Relaxed structures from a DFT study of Os on Cu's site in Cu (Fm-3m)

They can include metastable forms and reference structures, such as a clean host or a free molecule. Learned potentials proposed many of the starting structures, and made any amorphous part.

A periodic cell (Cu215Os), relaxed in r2SCAN:
216
Lattice="0 10.7276 10.7276 10.7276 0 10.7276 10.7276 10.7276 0" pbc="T T T"
Os 0 0 0
Cu 1.807 1.807 0
Cu 3.581 3.581 0
Cu 5.364 5.364 0
Cu 7.147 7.147 0
Cu 8.92 8.92 0
Cu 1.807 0 1.807
Cu 0 1.807 1.807
Cu 3.583 1.793 1.793
Cu 1.793 3.583 1.793
Cu 5.366 3.577 1.789
Cu 3.577 5.366 1.789
Cu 7.15 5.362 1.789
Cu 8.935 7.145 1.793
Cu 5.362 7.15 1.789
Cu 7.145 8.935 1.793
Cu 10.728 8.92 1.807
Cu 8.92 10.728 1.807
Cu 3.581 0 3.581
Cu 1.793 1.793 3.583
Cu 5.366 1.789 3.577
Cu 0 3.581 3.581
Cu 3.578 3.578 3.578
Cu 7.152 3.575 3.575
Cu 1.789 5.366 3.577
Cu 5.364 5.364 3.577
Cu 8.939 5.362 3.577
Cu 7.149 7.149 3.578
Cu 10.728 7.147 3.581
Cu 3.575 7.152 3.575
Cu 5.362 8.939 3.577
Cu 8.935 8.935 3.583
Cu 7.147 10.728 3.581
Cu 10.728 10.728 3.584
Cu 5.364 0 5.364
Cu 3.577 1.789 5.366
Cu 7.15 1.789 5.362
Cu 1.789 3.577 5.366
Cu 5.364 3.577 5.364
Cu 8.939 3.577 5.362
Cu 0 5.364 5.364
Cu 3.577 5.364 5.364
Cu 7.151 5.364 5.364
Cu 10.728 5.364 5.364
Cu 1.789 7.15 5.362
Cu 5.364 7.151 5.364
Cu 8.939 7.15 5.366
Cu 12.517 7.15 5.366
Cu 3.577 8.939 5.362
Cu 7.15 8.939 5.366
Cu 10.728 8.938 5.364
Cu 14.305 8.939 5.366
Cu 5.364 10.728 5.364
Cu 8.938 10.728 5.364
Cu 12.517 10.728 5.364
Cu 7.15 12.517 5.366
Cu 10.728 12.517 5.364
Cu 8.939 14.305 5.366
Cu 7.147 0 7.147
Cu 8.935 1.793 7.145
Cu 7.149 3.578 7.149
Cu 10.728 3.581 7.147
Cu 0 7.147 7.147
Cu 3.578 7.149 7.149
Cu 1.793 8.935 7.145
Cu 3.581 10.728 7.147
Cu 5.362 1.789 7.15
Cu 3.575 3.575 7.152
Cu 1.789 5.362 7.15
Cu 5.364 5.364 7.151
Cu 8.939 5.366 7.15
Cu 12.517 5.366 7.15
Cu 7.152 7.152 7.152
Cu 10.728 7.152 7.152
Cu 14.303 7.152 7.152
Cu 5.366 8.939 7.15
Cu 8.94 8.94 7.152
Cu 12.515 8.94 7.152
Cu 16.09 8.939 7.15
Cu 7.152 10.728 7.152
Cu 10.728 10.728 7.151
Cu 14.304 10.728 7.152
Cu 5.366 12.517 7.15
Cu 8.94 12.515 7.152
Cu 12.515 12.515 7.152
Cu 7.152 14.303 7.152
Cu 10.728 14.304 7.152
Cu 8.939 16.09 7.15
Cu 8.92 0 8.92
Cu 7.145 1.793 8.935
Cu 10.728 1.807 8.92
Cu 5.362 3.577 8.939
Cu 8.935 3.583 8.935
Cu 3.577 5.362 8.939
Cu 7.15 5.366 8.939
Cu 10.728 5.364 8.938
Cu 14.305 5.366 8.939
Cu 1.793 7.145 8.935
Cu 5.366 7.15 8.939
Cu 8.94 7.152 8.94
Cu 12.515 7.152 8.94
Cu 16.09 7.15 8.939
Cu 0 8.92 8.92
Cu 3.583 8.935 8.935
Cu 7.152 8.94 8.94
Cu 10.728 8.94 8.94
Cu 14.303 8.94 8.94
Cu 1.807 10.728 8.92
Cu 5.364 10.728 8.938
Cu 8.94 10.728 8.94
Cu 12.515 10.728 8.94
Cu 16.091 10.728 8.938
Cu 7.152 12.515 8.94
Cu 10.728 12.515 8.94
Cu 14.303 12.515 8.94
Cu 5.366 14.305 8.939
Cu 8.94 14.303 8.94
Cu 12.515 14.303 8.94
Cu 7.15 16.09 8.939
Cu 10.728 16.091 8.938
Cu 8.92 1.807 10.728
Cu 7.147 3.581 10.728
Cu 10.728 3.584 10.728
Cu 5.364 5.364 10.728
Cu 8.938 5.364 10.728
Cu 12.517 5.364 10.728
Cu 3.581 7.147 10.728
Cu 7.152 7.152 10.728
Cu 10.728 7.151 10.728
Cu 14.304 7.152 10.728
Cu 1.807 8.92 10.728
Cu 5.364 8.938 10.728
Cu 8.94 8.94 10.728
Cu 12.515 8.94 10.728
Cu 16.091 8.938 10.728
Cu 3.584 10.728 10.728
Cu 7.151 10.728 10.728
Cu 10.728 10.728 10.728
Cu 14.304 10.728 10.728
Cu 17.871 10.728 10.728
Cu 5.364 12.517 10.728
Cu 8.94 12.515 10.728
Cu 12.515 12.515 10.728
Cu 16.091 12.517 10.728
Cu 7.152 14.304 10.728
Cu 10.728 14.304 10.728
Cu 14.304 14.304 10.728
Cu 8.938 16.091 10.728
Cu 12.517 16.091 10.728
Cu 10.728 17.871 10.728
Cu 7.15 5.366 12.517
Cu 10.728 5.364 12.517
Cu 5.366 7.15 12.517
Cu 8.94 7.152 12.515
Cu 12.515 7.152 12.515
Cu 7.152 8.94 12.515
Cu 10.728 8.94 12.515
Cu 14.303 8.94 12.515
Cu 5.364 10.728 12.517
Cu 8.94 10.728 12.515
Cu 12.515 10.728 12.515
Cu 16.091 10.728 12.517
Cu 7.152 12.515 12.515
Cu 10.728 12.515 12.515
Cu 14.303 12.515 12.515
Cu 17.872 12.52 12.52
Cu 8.94 14.303 12.515
Cu 12.515 14.303 12.515
Cu 16.09 14.305 12.517
Cu 19.663 14.31 12.52
Cu 10.728 16.091 12.517
Cu 14.305 16.09 12.517
Cu 12.52 17.872 12.52
Cu 14.31 19.663 12.52
Cu 8.939 5.366 14.305
Cu 7.152 7.152 14.303
Cu 10.728 7.152 14.304
Cu 5.366 8.939 14.305
Cu 8.94 8.94 14.303
Cu 12.515 8.94 14.303
Cu 7.152 10.728 14.304
Cu 10.728 10.728 14.304
Cu 14.304 10.728 14.304
Cu 8.94 12.515 14.303
Cu 12.515 12.515 14.303
Cu 16.09 12.517 14.305
Cu 19.663 12.52 14.31
Cu 10.728 14.304 14.304
Cu 14.303 14.303 14.303
Cu 17.877 14.306 14.306
Cu 12.517 16.09 14.305
Cu 16.091 16.091 14.304
Cu 14.306 17.877 14.306
Cu 12.52 19.663 14.31
Cu 8.939 7.15 16.09
Cu 7.15 8.939 16.09
Cu 10.728 8.938 16.091
Cu 8.938 10.728 16.091
Cu 12.517 10.728 16.091
Cu 10.728 12.517 16.091
Cu 14.305 12.517 16.09
Cu 12.517 14.305 16.09
Cu 16.091 14.304 16.091
Cu 14.304 16.091 16.091
Cu 17.879 16.091 16.091
Cu 16.091 17.879 16.091
Cu 10.728 10.728 17.871
Cu 12.52 12.52 17.872
Cu 14.306 14.306 17.877
Cu 16.091 16.091 17.879
Cu 17.877 17.877 17.877
Cu 19.663 19.663 17.872
Cu 14.31 12.52 19.663
Cu 12.52 14.31 19.663
Cu 19.663 17.872 19.663
Cu 17.872 19.663 19.663
